Relaxed structures: amorphous As38Sb21Te27Se14

A learned potential made each cell by melting and quenching, and DFT then relaxed it at 0 K.

A cell of the glass, with its volume free (As37Sb21Se14Te27), relaxed in r2SCAN+rVV10:
99
Lattice="14.4538 0 0 0 14.4538 0 0 0 14.4538" pbc="T T T"
As 7.043 8.127 0.527
Te 12.61 0.066 0.576
Se 11.306 6.409 0.559
Se 8.736 9.827 0.609
Te 12.513 10.521 0.607
Te 5.488 1.359 1.003
Se 2.103 11.385 1.244
Se 1.881 8.068 1.258
Sb 10.698 12.67 1.316
As 3.627 13.617 1.283
Sb 11.888 4.177 1.817
Se 4.669 5.584 1.785
Te 5.119 9.493 1.753
Sb 7.12 11.49 2.003
Te 1.686 0.851 2.067
Sb 12.916 7.849 2.119
As 2.289 5.87 2.194
Te 7.829 4.461 2.29
Sb 14.327 11.944 2.397
As 8.21 7.068 2.46
Se 8.381 0.135 3.215
Se 4.601 12.877 3.38
As 9.971 4.023 3.7
Te 13.608 5.437 3.753
Se 10.847 8.548 3.752
Se 11.448 12.558 3.849
As 13.319 1.6 3.917
Sb 5.942 0.672 4.037
Se 0.166 9.784 4.042
As 6.572 7.913 4.122
As 5.037 5.949 4.169
As 2.941 7.262 4.184
Te 2.818 2.038 4.283
Te 7.906 10.788 4.627
As 14.345 14.048 5.036
Sb 10.612 6.201 5.166
As 11.261 1.25 5.304
Sb 9.155 13.22 5.291
Sb 12.457 9.94 5.45
As 14.364 3.06 5.697
As 1.913 6.04 6.097
Te 8.016 6.894 6.145
Te 6.984 3.356 6.157
As 2.596 12.03 6.152
As 1.361 1.084 6.328
As 13.124 7.529 6.616
Te 4.292 10.132 6.559
Te 6.26 13.719 6.727
As 12.445 13.923 6.651
As 4.469 3.492 6.85
As 12.202 2.933 6.911
As 0.967 7.978 7.367
Te 4.18 6.066 7.459
Te 0.536 11.714 7.733
Te 9.366 10.779 8.184
Sb 7.236 1.461 8.314
Sb 2.585 13.53 8.428
As 12.832 1.133 8.496
Te 10.221 4.928 8.507
As 11.984 8.275 8.675
As 14.168 4.418 8.818
As 11.856 10.748 8.887
As 4.736 2.225 9.007
Sb 9.307 7.854 8.952
Sb 3.803 9.228 9.248
Se 10.65 0.711 9.358
As 0.866 6.55 9.391
Te 6.602 9.406 9.51
As 6.699 5.531 9.596
Se 1.48 3.02 9.719
As 8.453 3.888 10.127
As 3.549 11.726 10.254
As 4.813 4.236 10.447
As 12.412 4.465 10.692
Sb 13.027 7.109 10.845
Sb 6.157 12.343 10.768
Te 13.666 12.996 10.936
As 0.207 1.799 11.372
Se 6.078 0.483 11.451
As 6.763 7.05 11.596
Sb 11.905 10.802 11.629
Te 0.755 9.486 11.676
Te 9.985 7.984 11.757
Sb 2.474 5.809 12.014
Sb 11.335 0.49 12.106
Te 9.755 12.573 12.3
Te 4.37 7.899 12.386
Te 2.273 0.571 12.495
Sb 9.46 4.645 12.533
As 2.598 11.18 12.539
As 5.68 3.336 12.616
Te 13.912 3.827 12.905
As 0.781 12.889 13.042
Se 5.759 11.826 13.283
As 7.005 5.303 13.382
Te 9.302 2.027 13.642
Sb 0.525 7.351 13.597
Sb 7.112 14.158 13.742
Te 3.355 3.797 13.797

A cell of the glass, with its volume free (As39Sb21Se14Te27), relaxed in r2SCAN+rVV10:
101
Lattice="14.6953 0 0 0 14.6953 0 0 0 14.6953" pbc="T T T"
Sb 12.422 12.468 0.133
Se 2.046 9.897 0.179
Te 4.127 0.993 0.379
Sb 2.582 12.445 0.653
Te 13.516 3.43 0.911
Te 3.46 6.259 1.135
Te 6.325 9.823 1.094
Te 11.774 0.365 1.156
Te 7.568 2.298 1.24
As 11.316 4.867 1.26
Sb 13.602 8.298 1.438
Te 9.558 13.172 1.671
As 0.881 14.596 1.891
As 5.866 5.848 2.141
Sb 3.151 9.057 2.391
Te 2.535 1.812 2.502
As 0.041 5.087 2.655
Te 10.501 9.807 2.841
As 12.581 6.287 2.885
Sb 8.728 4.076 3.048
Se 3.373 11.826 3.011
Te 9.296 7.308 3.071
As 6.032 14.413 3.14
Sb 6.514 8.202 3.337
As 7.261 12.242 3.37
Sb 13.562 0.901 3.623
Te 0.657 8.376 3.708
Te 13.857 11.664 3.786
As 10.818 2.599 4.022
As 12.164 13.505 4.546
As 7.715 0.51 4.862
Te 6.612 3.593 4.951
Te 14.635 4.047 5.07
As 4.54 13.806 5.062
As 5.573 11.542 5.164
As 8.818 12.977 5.197
Sb 11.928 4.542 5.605
Sb 11.09 10.402 5.571
Sb 1.277 12.117 5.672
Te 0.75 0.235 5.993
As 9.779 1.66 6.055
Se 12.482 8.262 6.094
Se 8.653 9.525 6.136
As 4.587 7.136 6.45
As 8.57 3.732 6.715
As 6.147 0.052 6.752
Se 3.262 8.987 6.931
As 7.126 12.445 6.936
Sb 12.982 13.842 7.168
Te 2.94 5.33 7.405
Te 11.97 2.508 7.576
As 4.358 3.129 7.656
Se 14.328 11.676 7.655
Te 6.765 6.947 8.141
Se 3.873 12.574 8.22
As 7.801 2.365 8.608
Sb 12.635 8.776 8.646
Sb 5.299 10.373 8.568
Sb 8.695 9.427 8.741
Te 10.309 11.986 8.752
Te 14.628 6.816 8.874
Te 10.369 7.189 9.23
As 5.992 3.79 9.414
As 3.031 2.107 9.567
As 14.482 3.256 9.635
Sb 9.765 3.587 10.034
As 5.043 13.682 10.086
Te 14.536 0.744 10.518
Se 10.345 1.11 10.55
As 1.946 4.097 10.508
Se 3.918 9.343 10.52
As 6.716 6.16 10.71
As 6.599 11.817 10.669
Sb 12.126 11.94 10.879
As 5.065 2.181 11.03
As 1.172 7.672 11.062
Se 0.588 10.02 11.17
Te 12.912 4.265 11.498
As 4.361 6.045 11.455
Te 7.498 8.586 11.986
Se 11.483 9.7 11.997
Te 3.497 12.955 12.095
Sb 12.368 1.495 12.199
Se 8.22 3.898 12.19
As 4.991 10.735 12.203
As 13.916 7.226 12.599
As 4.598 3.934 12.77
As 10.989 13.453 12.778
As 2.135 3.686 12.943
Te 7.195 0.04 13.018
As 13.713 9.697 12.988
As 2.363 1.2 13.094
Sb 9.183 1.98 13.645
Sb 5.048 7.627 13.615
Se 0.03 13.065 13.567
Sb 8.656 12.457 13.705
Te 11.035 6.387 13.867
As 0.207 0.68 14.302
As 6.917 5.97 14.589
Se 0.443 6.751 14.61
Sb 8.636 8.027 14.65

A cell of the glass, with its volume free (As37Sb21Se14Te27), relaxed in r2SCAN+rVV10:
99
Lattice="14.5127 0 0 0 14.5127 0 0 0 14.5127" pbc="T T T"
Te 7.145 3.44 0.109
As 0.007 8.7 0.462
Se 6.393 7.66 0.583
Se 13.711 1.194 1.064
Se 2.5 3.372 1.088
As 12.906 6.785 1.065
As 13.241 11.269 1.099
Se 9.903 1.39 1.197
As 11.425 12.843 1.878
Sb 4.336 1.494 2.07
Sb 3.414 6.49 2.097
Se 9.506 6.543 2.146
Te 7.872 11.356 2.165
As 10.386 10.668 2.635
As 11.515 7.608 3.016
Sb 6.878 8.381 3.084
Sb 0.491 11.752 3.084
Te 4.056 9.08 3.215
Te 12.135 3.637 3.261
Se 1.151 6.178 3.292
Te 5.47 3.751 3.409
Sb 9.314 4.154 3.489
Te 2.312 0.454 3.675
Sb 1.181 3.439 3.752
Te 6.502 14.435 3.826
Te 14.256 9.212 4.183
Te 13.161 13.56 4.184
As 12.259 5.893 4.688
As 4.907 12.538 4.692
Te 9.718 1.22 4.825
As 3.497 3.975 5.099
Se 6.744 6.382 5.11
As 10.216 10.273 5.077
As 6.942 11.261 5.322
As 10.22 5.11 5.836
As 8.914 7.183 5.863
As 10.137 12.572 5.978
As 12.531 10.093 6.064
As 3.923 1.792 6.159
Sb 7.486 0.639 6.488
Se 0.361 4.02 6.469
Sb 2.278 10.504 6.518
Sb 0.135 6.609 6.61
Sb 11.743 1.947 6.714
Te 2.939 7.687 6.676
As 5.766 9.579 6.7
As 1.665 1.334 6.996
As 4.753 13.31 7.043
Se 11.993 8.044 7.136
As 7.97 12.572 7.157
Sb 13.436 14.001 7.158
As 2.36 13.506 7.547
Se 4.014 5.018 7.945
As 7.863 6.929 8.105
As 4.393 11.076 8.1
Te 11.428 12.259 8.232
Se 7.552 9.337 8.321
As 4.59 2.703 8.496
Te 0.479 10.49 8.704
Te 10.071 0.968 8.787
As 8.67 3.208 9.108
As 3.588 8.125 9.215
As 2.311 2.224 9.256
Te 0.402 6.263 9.505
As 10.638 4.442 9.921
Te 9.937 7.091 9.873
As 3.195 5.798 10.014
Sb 2.73 14.218 10.129
Te 5.73 14.244 10.219
Te 14.137 14.233 10.163
As 1.409 8.667 10.26
Sb 12.926 2.255 10.607
Te 6.245 5.37 10.88
Sb 6.487 10.781 11.016
Te 9.182 10.065 11.222
As 8.057 2.705 11.561
Te 13.092 10.845 11.747
As 9.379 0.598 11.9
Se 5.114 8.673 11.879
Se 3.845 2.688 12.191
As 9.826 4.245 12.31
Sb 8.437 6.59 12.289
As 11.731 0.861 12.544
Te 14.408 3.906 12.516
As 13.503 8.44 12.703
Sb 5.534 0.815 12.83
Te 2.278 11.619 13.045
Sb 5.027 4.733 13.422
Se 6.541 11.72 13.533
Sb 14.207 12.724 13.54
Te 11.187 7.905 13.877
Te 10.328 12.414 13.874
Sb 1.165 1.787 13.955
Te 2.244 7.359 14.063
As 8.666 0.023 14.202
As 8.486 10.472 14.193
Sb 4.505 9.412 14.323
Sb 11.851 2.74 14.431
Te 3.622 13.672 14.435

A cell of the glass, with its volume free (As39Sb21Se14Te27), relaxed in r2SCAN+rVV10:
101
Lattice="14.6088 0 0 0 14.6088 0 0 0 14.6088" pbc="T T T"
As 6.591 7.376 0.014
As 1.27 9.275 0.171
Sb 8.738 11.715 0.286
Te 11.861 1.353 0.442
Te 7.266 3.866 0.354
Sb 3.465 14.427 0.51
As 8.454 1.598 0.82
As 2.984 6.598 0.904
Sb 4.974 11.034 1.061
Te 1.78 1.822 1.558
Se 6.68 9.102 1.686
As 6.539 0.374 1.843
Te 0.356 4.744 1.765
Sb 8.877 5.674 1.9
Sb 14.067 10.266 1.888
As 12.922 7.806 2.017
Sb 12.394 3.54 2.144
As 2.806 8.751 2.082
Sb 14.047 14.423 2.221
Te 4.558 5.272 2.503
Te 10.528 8.86 2.534
As 7.936 13.044 2.491
Se 11.751 12.741 3.108
Sb 9.873 14.541 3.615
Se 7.108 1.816 3.719
As 9.929 3.966 3.805
As 1.292 7.934 3.903
Se 13.407 1.553 4.166
Te 0.938 12.932 4.251
As 0.693 4.574 4.416
As 11.538 5.667 4.596
Sb 1.467 2.025 4.714
Sb 2.933 5.979 4.746
Se 7.947 7.36 4.807
Te 4.477 13.605 4.761
Te 4.786 9.183 4.973
As 10.548 9.564 5.099
Sb 6.707 11.887 5.186
Se 4.268 3.007 5.527
Sb 13.046 12.808 5.539
As 6.482 5.58 5.554
Te 13.068 9.926 5.665
Sb 2.144 9.747 5.763
Sb 6.036 1.01 5.967
Te 8.383 3.767 6.085
Te 8.865 13.608 6.124
Sb 10.091 7.149 6.309
As 12.742 4.358 6.362
Te 13.47 6.7 7.281
Se 1.119 2.578 7.427
As 6.006 9.238 7.364
As 3.189 3.885 7.556
Te 11.26 1.355 7.821
Se 5.719 6.067 7.8
Se 2.323 8.115 7.831
As 6.184 11.665 7.854
Te 0.482 13.408 8.026
As 3.726 11.614 8.225
As 11.117 3.949 8.282
Sb 6.949 3.917 8.843
As 4.091 9.258 8.985
As 14.426 11.11 9.112
Sb 8.754 8.79 9.282
Te 11.855 11.658 9.312
Sb 0.312 5.415 9.39
Sb 14.003 1.184 9.526
Te 4.445 2.666 9.54
Se 7.683 1.292 9.971
Sb 10.114 0.084 10.141
Te 12.64 4.065 10.54
Te 11.119 7.876 10.625
Te 8.263 11.252 10.623
Te 3.794 12.717 10.68
Te 8.398 5.242 10.931
As 7.008 7.467 10.862
Te 0.339 7.64 11.125
Se 1.569 1.506 11.213
As 0.349 11.854 11.431
As 11.347 10.329 11.536
Se 12.843 14.494 11.536
As 2.524 10.632 11.649
As 9.238 2.074 11.669
As 1.599 3.864 11.824
Te 4.577 5.524 12.182
As 6.334 10.321 12.152
As 13.593 10.126 12.587
As 7.932 8.557 12.904
As 8.076 0.503 13.226
Te 4.64 1.572 13.165
Sb 14.316 1.184 13.344
As 14.198 4.138 13.254
Se 9.914 13.545 13.422
As 14.589 6.596 13.56
As 3.267 3.766 13.691
As 4.34 7.654 13.696
As 6.372 12.228 13.73
Se 1.229 13.509 14.047
As 2.624 11.219 14.085
As 12.294 7.483 14.236
Te 11.009 5.146 14.542
Te 12.641 11.676 14.526

A cell of the glass, with its volume free (As37Sb21Se14Te27), relaxed in r2SCAN+rVV10:
99
Lattice="14.5829 0 0 0 14.5829 0 0 0 14.5829" pbc="T T T"
Se 3.016 12.019 0.418
Sb 0.658 10.705 0.493
As 5.804 6.078 0.706
Sb 8.309 14.311 0.721
Sb 5.904 8.868 0.785
Te 2.513 0.437 0.952
Te 6.354 12.333 1.029
Te 1.896 3.279 1.126
Sb 12.817 0.203 1.154
As 6.98 2.014 1.198
Se 10.58 3.249 1.488
Se 12.651 9.04 1.46
As 2.449 7.749 1.817
Sb 10.084 5.799 1.878
Se 0.526 6.301 2.093
As 3.787 10.898 2.436
As 5.162 1.143 2.626
Sb 11.626 11.131 2.655
Se 9.869 14.338 2.754
Te 4.24 3.562 2.92
As 1.538 9.835 2.884
Te 13.902 12.818 2.944
Sb 8.739 2.459 3.16
Sb 14.43 3.06 3.19
Te 7.839 5.337 3.452
Te 6.712 8.973 3.582
Sb 13.723 7.943 3.694
Sb 7.574 11.664 3.798
As 3.524 12.915 3.838
Te 11.843 5.854 4.142
Te 1.336 1.016 4.458
Se 6.104 0.598 4.859
As 1.332 4.448 4.965
Sb 9.891 8.757 5.043
As 11.864 1.831 5.124
Se 12.121 10.222 5.075
As 5.587 12.814 5.242
As 3.099 8.221 5.485
As 5.062 6.678 5.576
Te 1.851 11.848 5.593
Se 14.468 6.003 6.151
As 7.859 3.366 6.52
Te 8.55 10.768 6.474
As 1.122 2.558 6.552
As 4.58 9.889 6.595
Te 12.802 14.506 6.604
As 9.987 2.033 6.831
Te 4.093 4.539 6.835
As 13.259 2.442 7.103
Sb 8.435 14.463 7.086
As 6.09 8.017 7.423
As 3.265 13.048 7.445
Se 0.417 9.499 7.488
As 10.857 5.276 7.629
Sb 1.779 7.248 7.562
Te 10.286 7.862 7.703
As 6.963 1.825 8.301
As 8.487 4.972 8.331
As 1.605 0.014 8.491
As 3.578 10.92 8.726
Sb 13.163 8.468 9.019
As 5.31 4.794 9.178
Te 6.004 11.762 9.249
As 4.71 7.225 9.327
Se 11.849 10.717 9.315
Te 9.925 13.709 9.452
Te 3.708 1 9.722
As 8.663 2.909 9.733
Sb 11.15 1.689 9.862
Se 13.881 5.209 9.933
As 0.48 12.903 9.896
As 11.492 4.888 10.014
Sb 3.086 3.683 10.354
As 6.518 8.186 10.797
As 13.403 14.397 11.095
Te 10.585 7.113 11.229
Te 14.485 8.991 11.542
As 6.632 5.975 11.839
Te 2.175 12.377 11.765
Te 6.658 0.576 11.924
Sb 11.932 10.283 11.853
Sb 5.727 11.89 12.084
Se 8.306 11.336 12.204
Sb 14.527 6.004 12.346
Te 4.627 9.283 12.266
Sb 9.147 13.808 12.336
As 0.589 1.13 12.371
Sb 8.03 2.989 12.372
Te 10.707 2.069 12.717
As 13.362 12.473 12.719
Te 4.259 3.376 12.907
As 4.513 6.024 13.089
Te 11.949 6.251 13.455
Te 14.001 3.11 13.673
As 7.969 6.066 14.03
Se 1.888 8.492 14.187
As 0.431 14.146 14.237
Te 8.527 8.599 14.307
Se 11.587 12.912 14.316

A cell of the glass, with its volume free (As39Sb21Se14Te27), relaxed in r2SCAN+rVV10:
101
Lattice="14.6873 0 0 0 14.6873 0 0 0 14.6873" pbc="T T T"
As 6.911 13.587 0.276
Se 9.682 7.927 0.475
Sb 14.34 10.71 0.492
As 3.217 12.078 0.639
As 14.625 0.445 0.703
Sb 9.167 5.3 0.658
Sb 2.48 3.875 0.864
Se 11.838 4.698 1.02
Te 11.389 0.206 1.615
Se 2.142 6.345 1.58
As 6.658 10.823 1.877
Te 11.935 10.93 1.902
As 0.029 2.548 2.041
As 3.467 14.169 1.971
As 4.973 9.065 2.135
As 5.912 14.443 2.344
As 2.958 10.428 2.488
Se 4.299 3.123 2.554
As 0.489 13.574 2.604
Sb 12.23 2.501 3.099
Sb 11.776 6.363 3.076
Sb 12.635 13.235 3.503
Sb 4.622 5.564 3.581
Te 8.089 7.986 3.681
As 6.099 12.369 3.719
Sb 1.047 1.11 4.125
As 3.637 12.091 4.132
Te 14.2 5.383 4.156
Te 10.082 4.671 4.679
Te 0.683 8.667 4.719
Te 5.567 8.665 4.694
Te 7.534 2.322 4.873
Te 9.699 0.29 5.061
Se 13.35 1.141 5.224
As 2.61 5.052 5.332
As 0.961 11.112 5.744
Te 5.459 0.745 5.843
Te 6.236 4.916 5.861
Sb 11.465 8.303 5.865
As 3.453 10.645 6.139
Sb 8.909 6.923 6.166
Se 1.477 13.878 6.505
Te 8.121 11.192 6.572
As 3.047 7.032 6.775
As 3.934 3.641 6.942
As 14.177 5.603 6.87
Sb 11.923 3.324 7.031
Sb 10.87 10.912 7.066
As 0.728 7.766 7.186
As 10.367 1.12 7.432
Se 1.505 2.529 7.476
Se 4.45 12.381 7.476
As 8.281 2.35 7.879
Te 7.075 9.002 7.902
Se 14.578 10.815 7.897
Sb 13.949 13.399 7.912
As 12.432 7.001 8.029
As 6.781 0.422 8.131
Sb 2.688 0.362 8.513
Te 10.622 5.211 8.77
Te 3.568 5.468 8.886
Se 13.361 2.202 9.12
As 10.421 9.587 9.337
Sb 0.74 4.256 9.418
Sb 5.469 11.109 9.572
Se 3.711 9.202 9.694
As 9.327 13.229 9.661
As 5.881 1.917 9.938
Te 0.714 14.042 10.236
As 8.307 2.312 10.416
Te 7.035 6.356 10.477
Te 11.721 13.894 10.492
Te 0.815 7.408 10.612
As 12.404 10.454 10.627
As 8.936 11.013 10.75
As 11.822 2.775 10.926
Sb 12.828 7.933 11.319
As 2.218 10.237 11.303
As 8.601 0.032 11.515
As 6.106 14.633 11.452
Sb 2.003 2.628 11.553
Se 13.085 4.734 11.6
Te 3.804 12.375 11.646
As 9.034 7.303 11.85
As 7.063 4.501 12.429
As 10.72 10.551 12.434
Te 3.524 4.71 12.707
As 9.459 4.986 12.704
Se 12.781 1.468 12.777
Se 14.006 12.378 13.213
Sb 11.465 12.995 13.207
Sb 14.469 3.369 13.32
Sb 1.349 6.794 13.546
Te 3.015 9.079 13.567
Te 6.047 1.187 13.837
As 7.768 8.251 13.767
Te 13.301 8.2 14.18
Te 8.562 2.197 14.331
Te 2.509 0.61 14.41
Te 6.242 6.162 14.403
As 5.518 11.612 14.515
